Relaxed crystal structures

Zn3O (P-6m2), relaxed in r2SCAN:
{"group": "P-6m2", "cell": {"a": 2.907, "c": 6.811}, "sites": [["Zn", "1a", 0, 0, 0], ["Zn", "2h", "1/3", "2/3", 0.3018], ["O", "1b", 0, 0, 0.5]]}

Zn3O (P3m1), relaxed in r2SCAN:
{"group": "P3m1", "cell": {"a": 3.013, "c": 6.876}, "sites": [["Zn", "1a", 0, 0, 0], ["O", "1b", "1/3", "2/3", 0.1383], ["Zn", "1b", "1/3", "2/3", 0.4132], ["Zn", "1c", "2/3", "1/3", 0.6966]]}

Zn3O (Cmcm), relaxed in r2SCAN:
{"group": "Cmcm", "cell": {"a": 7.796, "b": 6.037, "c": 5.096}, "sites": [["Zn", "4a", 0, 0, 0], ["O", "4c", 0, 0.3107, 0.25], ["Zn", "8g", 0.2235, 0.4157, 0.25]]}

Zn3O (P3), relaxed in r2SCAN:
{"group": "P3", "cell": {"a": 5.486, "c": 36.34}, "sites": [["Zn", "3d", 0.3287, -0.0001, 0], ["O", "3d", 0.6629, 0, 0.0205], ["Zn", "3d", 0.6658, 0, 0.0747], ["O", "3d", 0.3326, 0, 0.0936], ["Zn", "3d", 0.3332, 0, 0.1478], ["O", "3d", 0.6666, 0, 0.1668], ["Zn", "3d", 0.6669, 0, 0.221], ["O", "3d", 0.3336, 0, 0.24], ["Zn", "3d", 0.3349, -0.0001, 0.2941], ["O", "3d", 0.6687, 0.0002, 0.3132], ["Zn", "3d", 0.676, 0.0006, 0.3672], ["O", "3d", 0.3432, -0.001, 0.3866], ["Zn", "3d", 0.4542, 0.0047, 0.4408], ["Zn", "1a", 0, 0, 0.4563], ["Zn", "3d", 0.8267, 0.6593, 0.5109], ["Zn", "1b", "1/3", "2/3", 0.5016], ["Zn", "3d", 0.501, -0.0053, 0.5697], ["Zn", "1a", 0, 0, 0.5718], ["Zn", "3d", 0.8336, 0.6665, 0.6316], ["Zn", "1b", "1/3", "2/3", 0.6307], ["Zn", "3d", 0.4986, -0.0001, 0.6919], ["Zn", "1a", 0, 0, 0.6931], ["Zn", "3d", 0.832, 0.6664, 0.7531], ["Zn", "1b", "1/3", "2/3", 0.7523], ["Zn", "3d", 0.4999, 0.0006, 0.8131], ["Zn", "1a", 0, 0, 0.8134], ["Zn", "3d", 0.8431, 0.6697, 0.8739], ["Zn", "1b", "1/3", "2/3", 0.8731], ["Zn", "3d", 0.4905, -0.0022, 0.9333], ["Zn", "1a", 0, 0, 0.9386]]}

Zn3O (P2221), relaxed in r2SCAN:
{"group": "P222_1", "cell": {"a": 4.584, "b": 50.122, "c": 4.541}, "sites": [["Zn", "2a", 0.25, 0, 0], ["Zn", "4e", 0.7501, 0.0453, 0.0001], ["Zn", "4e", 0.25, 0.0905, -0.0003], ["Zn", "4e", 0.7508, 0.1358, 0.0013], ["Zn", "4e", 0.2519, 0.1811, -0.0027], ["Zn", "4e", 0.7774, 0.2279, 0.0254], ["Zn", "4e", 0.3251, 0.2588, -0.0106], ["Zn", "4e", 0.8393, 0.2845, 0.002], ["Zn", "4e", 0.3377, 0.3119, 0.001], ["Zn", "4e", 0.8361, 0.339, -0.0015], ["Zn", "4e", 0.3366, 0.3659, 0.0007], ["Zn", "4e", 0.8352, 0.3926, 0.0001], ["Zn", "4e", 0.334, 0.4196, -0.0008], ["Zn", "4e", 0.8346, 0.4464, 0.0006], ["Zn", "4e", 0.3343, 0.4731, -0.0002], ["Zn", "2b", 0.8334, 0.5, 0], ["O", "2c", 0, 0.9773, 0.25], ["O", "2d", 0.5, 0.0227, 0.25], ["O", "2c", 0, 0.068, 0.25], ["O", "2d", 0.5, 0.9321, 0.25], ["O", "2c", 0, 0.8867, 0.25], ["O", "2d", 0.5, 0.1133, 0.25], ["O", "2c", 0, 0.1588, 0.25], ["O", "2d", 0.5, 0.8416, 0.25], ["O", "2c", 0, 0.7955, 0.25], ["O", "2d", 0.5, 0.2035, 0.25]]}

Zn3O (Pmc21), relaxed in r2SCAN:
{"group": "Pmc2_1", "cell": {"a": 32.274, "b": 5.686, "c": 5.239}, "sites": [["Zn", "2a", 0, 0.3351, 0], ["O", "2a", 0, 0.3357, 0.3787], ["Zn", "4c", 0.0496, 0.8352, -0.0002], ["O", "4c", 0.0495, 0.8357, 0.3785], ["Zn", "4c", 0.0988, 0.3363, 0.0006], ["O", "4c", 0.0993, 0.3351, 0.3788], ["Zn", "4c", 0.1492, 0.8358, -0.0013], ["O", "4c", 0.1482, 0.8362, 0.3766], ["Zn", "4c", 0.1978, 0.3285, -0.0107], ["O", "4c", 0.1974, 0.339, 0.3711], ["Zn", "4c", 0.2561, 0.2461, 0.4129], ["Zn", "4c", 0.2698, 0.2203, 0.9011], ["Zn", "4c", 0.3257, -0.0014, 0.149], ["Zn", "4c", 0.32, 0.4997, 0.1507], ["Zn", "4c", 0.3823, 0.2583, 0.3995], ["Zn", "4c", 0.3807, 0.2564, 0.8994], ["Zn", "4c", 0.4402, 0.0002, 0.1493], ["Zn", "4c", 0.4411, 0.4997, 0.1496], ["Zn", "2b", 0.5, 0.2497, 0.3995], ["Zn", "2b", 0.5, 0.2473, 0.8994]]}

Zn3O (C2), relaxed in r2SCAN:
{"group": "C2", "cell": {"a": 10.132, "b": 4.515, "c": 46.612, "beta": 91.33}, "sites": [["Zn", "2a", 0, 0.0928, 0], ["Zn", "4c", 0.8032, 0.5929, 0.022], ["Zn", "4c", 0.6064, 0.0932, 0.0441], ["Zn", "4c", 0.4093, 0.5925, 0.0662], ["Zn", "4c", 0.2131, 0.0939, 0.0881], ["Zn", "4c", 0.0155, 0.5923, 0.1101], ["Zn", "4c", 0.8193, 0.0945, 0.1327], ["Zn", "4c", 0.622, 0.5905, 0.1537], ["Zn", "4c", 0.4253, 0.0985, 0.1765], ["Zn", "4c", 0.2231, 0.5631, 0.2001], ["Zn", "4c", 0.0611, 0.1346, 0.2176], ["Zn", "4c", 0.8539, 0.4092, 0.2462], ["Zn", "4c", 0.6804, -0.0416, 0.2531], ["Zn", "4c", 0.4362, 0.3666, 0.2694], ["Zn", "4c", 0.1837, -0.0202, 0.2839], ["Zn", "4c", 0.9851, 0.3493, 0.2957], ["Zn", "4c", 0.7428, -0.0031, 0.3096], ["Zn", "4c", 0.5045, 0.336, 0.3244], ["Zn", "4c", 0.2801, -0.0028, 0.3365], ["Zn", "4c", 0.0467, 0.3332, 0.3512], ["Zn", "4c", 0.8142, -0.0001, 0.3645], ["Zn", "4c", 0.5833, 0.3329, 0.3781], ["Zn", "4c", 0.3519, 0.0007, 0.3914], ["Zn", "4c", 0.1211, 0.3322, 0.4052], ["Zn", "4c", 0.891, 0.0003, 0.4185], ["Zn", "4c", 0.6592, 0.3331, 0.4321], ["Zn", "4c", 0.426, -0.0006, 0.4459], ["Zn", "4c", 0.1946, 0.3345, 0.4593], ["Zn", "4c", 0.9635, -0.0005, 0.4728], ["Zn", "4c", 0.7328, 0.3334, 0.4864], ["Zn", "2b", 0, 0.5, 0.5], ["O", "4c", 0.1516, 0.3443, 0.011], ["O", "4c", 0.9547, 0.8445, 0.0331], ["O", "4c", 0.7581, 0.3444, 0.0551], ["O", "4c", 0.5611, 0.844, 0.0771], ["O", "4c", 0.3641, 0.3457, 0.0994], ["O", "4c", 0.1677, 0.8428, 0.121], ["O", "4c", 0.9711, 0.3466, 0.1434], ["O", "4c", 0.7724, 0.8423, 0.1655], ["O", "4c", 0.5803, 0.3431, 0.1874], ["O", "4c", 0.3835, 0.8123, 0.2067]]}

Zn3O (C2), relaxed in r2SCAN:
{"group": "C2", "cell": {"a": 9.984, "b": 4.545, "c": 46.699, "beta": 90.25}, "sites": [["Zn", "2a", 0, 0, 0], ["Zn", "4c", 0.8026, 0.5002, 0.0221], ["Zn", "4c", 0.6053, 0.0006, 0.0441], ["Zn", "4c", 0.4075, 0.4998, 0.0664], ["Zn", "4c", 0.2107, 0.0009, 0.0883], ["Zn", "4c", 0.0133, 0.5008, 0.1101], ["Zn", "4c", 0.8146, 0.0005, 0.133], ["Zn", "4c", 0.6194, 0.4996, 0.1544], ["Zn", "4c", 0.4197, 0.0042, 0.1755], ["Zn", "4c", 0.2182, 0.4744, 0.2021], ["Zn", "4c", 0.0379, 1.0124, 0.2186], ["Zn", "4c", 0.8774, 0.4648, 0.2428], ["Zn", "4c", 0.6728, 0.7888, 0.254], ["Zn", "4c", 0.4441, 0.4277, 0.2691], ["Zn", "4c", 0.2107, 0.7601, 0.2825], ["Zn", "4c", 0.9862, 0.427, 0.2955], ["Zn", "4c", 0.7493, 0.7522, 0.3094], ["Zn", "4c", 0.5172, 0.4244, 0.3231], ["Zn", "4c", 0.288, 0.7543, 0.3368], ["Zn", "4c", 0.0556, 0.4219, 0.3505], ["Zn", "4c", 0.8228, 0.7524, 0.3643], ["Zn", "4c", 0.589, 0.4209, 0.3777], ["Zn", "4c", 0.3571, 0.7527, 0.3914], ["Zn", "4c", 0.1252, 0.4201, 0.4049], ["Zn", "4c", 0.8932, 0.7529, 0.4187], ["Zn", "4c", 0.6608, 0.4194, 0.4322], ["Zn", "4c", 0.4275, 0.7526, 0.446], ["Zn", "4c", 0.196, 0.4192, 0.4593], ["Zn", "4c", 0.9646, 0.7527, 0.4727], ["Zn", "4c", 0.7321, 0.4187, 0.4863], ["Zn", "2b", 0, 0.2534, 0.5], ["O", "4c", 0.1514, 0.2533, 0.011], ["O", "4c", 0.9538, 0.7539, 0.0332], ["O", "4c", 0.7566, 0.2534, 0.0552], ["O", "4c", 0.5593, 0.7533, 0.0771], ["O", "4c", 0.3612, 0.2546, 0.0997], ["O", "4c", 0.1645, 0.7538, 0.1214], ["O", "4c", 0.9679, 0.252, 0.1431], ["O", "4c", 0.7671, 0.7581, 0.1665], ["O", "4c", 0.5748, 0.246, 0.1876], ["O", "4c", 0.3741, 0.743, 0.2074]]}

Zn3O (Pc), relaxed in r2SCAN:
{"group": "Pc", "cell": {"a": 37.835, "b": 3.266, "c": 5.302, "beta": 93.2}, "sites": [["Zn", "2a", 0, -0.0002, 0], ["Zn", "2a", 0.043, 0.4952, 0.2671], ["Zn", "2a", 0.1007, 0.5021, 0.0402], ["Zn", "2a", 0.1425, 0.057, 0.3066], ["Zn", "2a", 0.2121, 0.281, 0.6671], ["Zn", "2a", 0.2827, 0.2423, 0.0512], ["Zn", "2a", 0.3533, 0.2523, 0.4341], ["Zn", "2a", 0.4239, 0.2478, 0.8172], ["Zn", "2a", 0.4945, 0.2573, 0.2002], ["Zn", "2a", 0.5668, 0.2234, 0.579], ["Zn", "2a", 0.6252, 0.0055, 0.8526], ["Zn", "2a", 0.669, 0.4995, 0.6191], ["Zn", "2a", 0.7115, 0.0008, 0.8857], ["Zn", "2a", 0.7696, 0.0024, 0.1586], ["Zn", "2a", 0.8125, 0.4997, 0.9255], ["Zn", "2a", 0.8553, 0.001, 0.1925], ["Zn", "2a", 0.9132, -0.0001, 0.4655], ["Zn", "2a", 0.9555, 0.4989, 0.2323], ["O", "2a", 0.1931, 0.2184, 0.3178], ["O", "2a", 0.2637, 0.258, 0.6991], ["O", "2a", 0.3344, 0.2476, 0.0819], ["O", "2a", 0.4051, 0.2522, 0.465], ["O", "2a", 0.4757, 0.243, 0.848], ["O", "2a", 0.5464, 0.2786, 0.2291]]}

Zn3O (Pm), no spin, relaxed in r2SCAN:
{"group": "Pm", "cell": {"a": 66.103, "b": 3.223, "c": 5.178, "beta": 91.07}, "sites": [["Zn", "1a", 0, 0, 0], ["O", "1a", -0.0008, 0, 0.3833], ["Zn", "1b", 0.0132, 0.5, 0.5089], ["O", "1b", 0.0143, 0.5, 0.8903], ["Zn", "1b", 0.0426, 0.5, 0.0198], ["O", "1b", 0.0417, 0.5, 0.4005], ["Zn", "1a", 0.0562, 0, 0.5216], ["O", "1a", 0.0567, 0, 0.9034], ["Zn", "1a", 0.085, 0, 0.029], ["O", "1a", 0.0846, 0, 0.4105], ["Zn", "1b", 0.099, 0.5, 0.5319], ["O", "1b", 0.0992, 0.5, 0.9136], ["Zn", "1b", 0.1275, 0.5, 0.039], ["O", "1b", 0.1273, 0.5, 0.4206], ["Zn", "1a", 0.1417, 0, 0.5422], ["O", "1a", 0.1418, 0, 0.9239], ["Zn", "1a", 0.1701, 0, 0.0492], ["O", "1a", 0.17, 0, 0.4308], ["Zn", "1b", 0.1844, 0.5, 0.5526], ["O", "1b", 0.1845, 0.5, 0.9343], ["Zn", "1b", 0.2128, 0.5, 0.0596], ["O", "1b", 0.2127, 0.5, 0.4412], ["Zn", "1a", 0.227, 0, 0.5631], ["O", "1a", 0.2271, 0, 0.9448], ["Zn", "1a", 0.2554, 0, 0.0701], ["O", "1a", 0.2553, 0, 0.4517], ["Zn", "1b", 0.2696, 0.5, 0.5737], ["O", "1b", 0.2698, 0.5, 0.9554], ["Zn", "1b", 0.2981, 0.5, 0.0806], ["O", "1b", 0.2979, 0.5, 0.4622], ["Zn", "1a", 0.3121, 0, 0.5846], ["O", "1a", 0.3126, 0, 0.9663], ["Zn", "1a", 0.3409, 0, 0.0912], ["O", "1a", 0.3404, 0, 0.4727], ["Zn", "1b", 0.3545, 0.5, 0.5961], ["O", "1b", 0.3554, 0.5, 0.9772], ["Zn", "1b", 0.3839, 0.5, 0.0996], ["O", "1b", 0.3828, 0.5, 0.4804], ["Zn", "1a", 0.3971, 0, 0.5971], ["O", "1a", 0.3979, 0, 0.9807], ["Zn", "1a", 0.4281, 0, -0.0425], ["Zn", "1a", 0.4329, 0, 0.4567], ["Zn", "1b", 0.4546, 0.5, 0.2024], ["Zn", "1b", 0.4553, 0.5, 0.7209], ["Zn", "1b", 0.4887, 0.5, -0.0289], ["Zn", "1b", 0.4883, 0.5, 0.4675], ["Zn", "1a", 0.5139, 0, 0.2258], ["Zn", "1a", 0.5136, 0, 0.7246], ["Zn", "1b", 0.5391, 0.5, -0.019], ["Zn", "1b", 0.5391, 0.5, 0.4819], ["Zn", "1b", 0.5726, 0.5, 0.2405], ["Zn", "1b", 0.5726, 0.5, 0.739], ["Zn", "1a", 0.5977, 0, -0.0041], ["Zn", "1a", 0.5981, 0, 0.496], ["Zn", "1b", 0.6234, 0.5, 0.2516], ["Zn", "1b", 0.6234, 0.5, 0.7529], ["Zn", "1b", 0.6569, 0.5, 0.0105], ["Zn", "1b", 0.6569, 0.5, 0.5107], ["Zn", "1a", 0.6818, 0, 0.2665], ["Zn", "1a", 0.6818, 0, 0.7671], ["Zn", "1a", 0.7154, 0, 0.0251], ["Zn", "1a", 0.7152, 0, 0.525], ["Zn", "1b", 0.7402, 0.5, 0.2817], ["Zn", "1b", 0.7402, 0.5, 0.7806], ["Zn", "1b", 0.7737, 0.5, 0.04], ["Zn", "1b", 0.7738, 0.5, 0.5391], ["Zn", "1a", 0.7994, 0, 0.2958], ["Zn", "1a", 0.7991, 0, 0.796], ["Zn", "1b", 0.8245, 0.5, 0.0515], ["Zn", "1b", 0.8245, 0.5, 0.5527], ["Zn", "1b", 0.858, 0.5, 0.3098], ["Zn", "1b", 0.8581, 0.5, 0.8112], ["Zn", "1a", 0.8836, 0, 0.0664], ["Zn", "1a", 0.8831, 0, 0.5674], ["Zn", "1b", 0.9085, 0.5, 0.3256], ["Zn", "1b", 0.9089, 0.5, 0.8216], ["Zn", "1b", 0.9418, 0.5, 0.0919], ["Zn", "1b", 0.9426, 0.5, 0.5741], ["Zn", "1a", 0.969, 0, 0.3423], ["Zn", "1a", 0.9643, 0, 0.8394]]}
